Relaxed structures from a DFT study of rutile TiO2 with 1 Si for Ti in 8 formula units; (110) film clamped to the lattice of IrO2

They can include metastable forms, forms that only their symmetry keeps from distorting, and reference structures, such as a clean host or a free molecule. Many lattices were held, and may come from another functional. Learned potentials proposed many of the starting structures, and made any amorphous part.

A crystal, started in the rutile structure (Ti7SiO16), loosely relaxed in PBEsol while clamped as a (110) film:
{"group": "Cm", "cell": {"a": 14.057, "b": 6.307, "c": 6.273, "beta": 116.16}, "sites": [["O", "2a", 0.0024, 0, 0.3079], ["O", "2a", 0.2433, 0.5, 0.0521], ["O", "2a", 0.2477, 0.5, 0.4526], ["O", "2a", 0.2632, 0, 0.5744], ["O", "2a", 0.2633, 0, 0.9485], ["O", "2a", 0.4826, 0, 0.7874], ["O", "2a", 0.4908, 0, 0.1792], ["O", "2a", 0.4956, 0.5, 0.6964], ["O", "4b", 0.1215, 0.2991, 0.6226], ["O", "4b", 0.127, 0.1945, 0.1277], ["O", "4b", 0.3729, 0.1992, 0.3687], ["O", "4b", 0.3738, 0.2903, 0.8806], ["Si", "2a", 0.3815, 0, 0.8849], ["Ti", "2a", 0.0101, 0.5, 0.5215], ["Ti", "2a", 0.0162, 0, 0.0138], ["Ti", "2a", 0.1338, 0.5, 0.1606], ["Ti", "2a", 0.141, 0, 0.6231], ["Ti", "2a", 0.2654, 0, 0.2556], ["Ti", "2a", 0.2692, 0.5, 0.7834], ["Ti", "2a", 0.3881, 0.5, 0.3882]]}

A crystal, started in the rutile structure (Ti7SiO16), relaxed in PBEsol while clamped as a (110) film:
{"group": "Cm", "cell": {"a": 13.948, "b": 6.307, "c": 6.338, "beta": 115.29}, "sites": [["O", "2a", 0.0041, 0, 0.7225], ["O", "2a", 0.0103, 0.5, 0.8237], ["O", "2a", 0.0144, 0, 0.3351], ["O", "2a", 0.028, 0.5, 0.2281], ["O", "2a", 0.238, 0.5, 0.0783], ["O", "2a", 0.2563, 0, 0.9613], ["O", "2a", 0.2641, 0, 0.5696], ["O", "2a", 0.2756, 0.5, 0.5091], ["O", "4b", 0.133, 0.2125, 0.142], ["O", "4b", 0.1349, 0.3014, 0.6506], ["O", "4b", 0.3832, 0.3012, 0.9205], ["O", "4b", 0.3856, 0.1982, 0.3821], ["Si", "2a", 0.1136, 0.5, 0.095], ["Ti", "2a", 0.1161, 0, 0.6429], ["Ti", "2a", 0.2374, 0, 0.2397], ["Ti", "2a", 0.2418, 0.5, 0.7647], ["Ti", "2a", 0.3671, 0.5, 0.3813], ["Ti", "2a", 0.3681, 0, 0.8612], ["Ti", "2a", 0.4904, 0.5, 0.0162], ["Ti", "2a", 0.4959, 0, 0.4853]]}

A crystal, started in the rutile structure (Ti7SiO16), relaxed in r2SCAN+rVV10 while clamped as a (110) film:
{"group": "Cm", "cell": {"a": 13.963, "b": 6.315, "c": 6.327, "beta": 115.18}, "sites": [["O", "2a", 0.0042, 0, 0.721], ["O", "2a", 0.0107, 0.5, 0.8238], ["O", "2a", 0.014, 0, 0.3344], ["O", "2a", 0.0276, 0.5, 0.2259], ["O", "2a", 0.2372, 0.5, 0.0785], ["O", "2a", 0.2559, 0, 0.9614], ["O", "2a", 0.2633, 0, 0.5707], ["O", "2a", 0.2756, 0.5, 0.5097], ["O", "4b", 0.1323, 0.2126, 0.1415], ["O", "4b", 0.1345, 0.3017, 0.6494], ["O", "4b", 0.3832, 0.3012, 0.9204], ["O", "4b", 0.3852, 0.1976, 0.3822], ["Si", "2a", 0.1133, 0.5, 0.094], ["Ti", "2a", 0.1173, 0, 0.6417], ["Ti", "2a", 0.238, 0, 0.2407], ["Ti", "2a", 0.2422, 0.5, 0.7662], ["Ti", "2a", 0.368, 0.5, 0.3845], ["Ti", "2a", 0.369, 0, 0.8629], ["Ti", "2a", 0.4915, 0.5, 0.0165], ["Ti", "2a", 0.4964, 0, 0.4853]]}

A crystal, started in the rutile structure (Ti7SiO16), relaxed in LDA while clamped as a (110) film:
{"group": "Cm", "cell": {"a": 13.88, "b": 6.273, "c": 6.264, "beta": 115.25}, "sites": [["O", "2a", 0.0014, 0, 0.2785], ["O", "2a", 0.2303, 0, 0.4939], ["O", "2a", 0.2412, 0.5, 0.4288], ["O", "2a", 0.2491, 0.5, 0.0389], ["O", "2a", 0.2669, 0, 0.9226], ["O", "2a", 0.4788, 0, 0.7743], ["O", "2a", 0.4914, 0.5, 0.6648], ["O", "2a", 0.4946, 0, 0.1769], ["O", "4b", 0.1204, 0.3024, 0.6186], ["O", "4b", 0.1224, 0.1984, 0.0799], ["O", "4b", 0.3708, 0.1985, 0.3508], ["O", "4b", 0.3722, 0.2873, 0.8573], ["Si", "2a", 0.3909, 0, 0.9031], ["Ti", "2a", 0.0095, 0.5, 0.5127], ["Ti", "2a", 0.0145, 0, 0.9839], ["Ti", "2a", 0.136, 0.5, 0.1344], ["Ti", "2a", 0.1372, 0, 0.6209], ["Ti", "2a", 0.2632, 0, 0.2369], ["Ti", "2a", 0.2672, 0.5, 0.7573], ["Ti", "2a", 0.3878, 0.5, 0.3548]]}
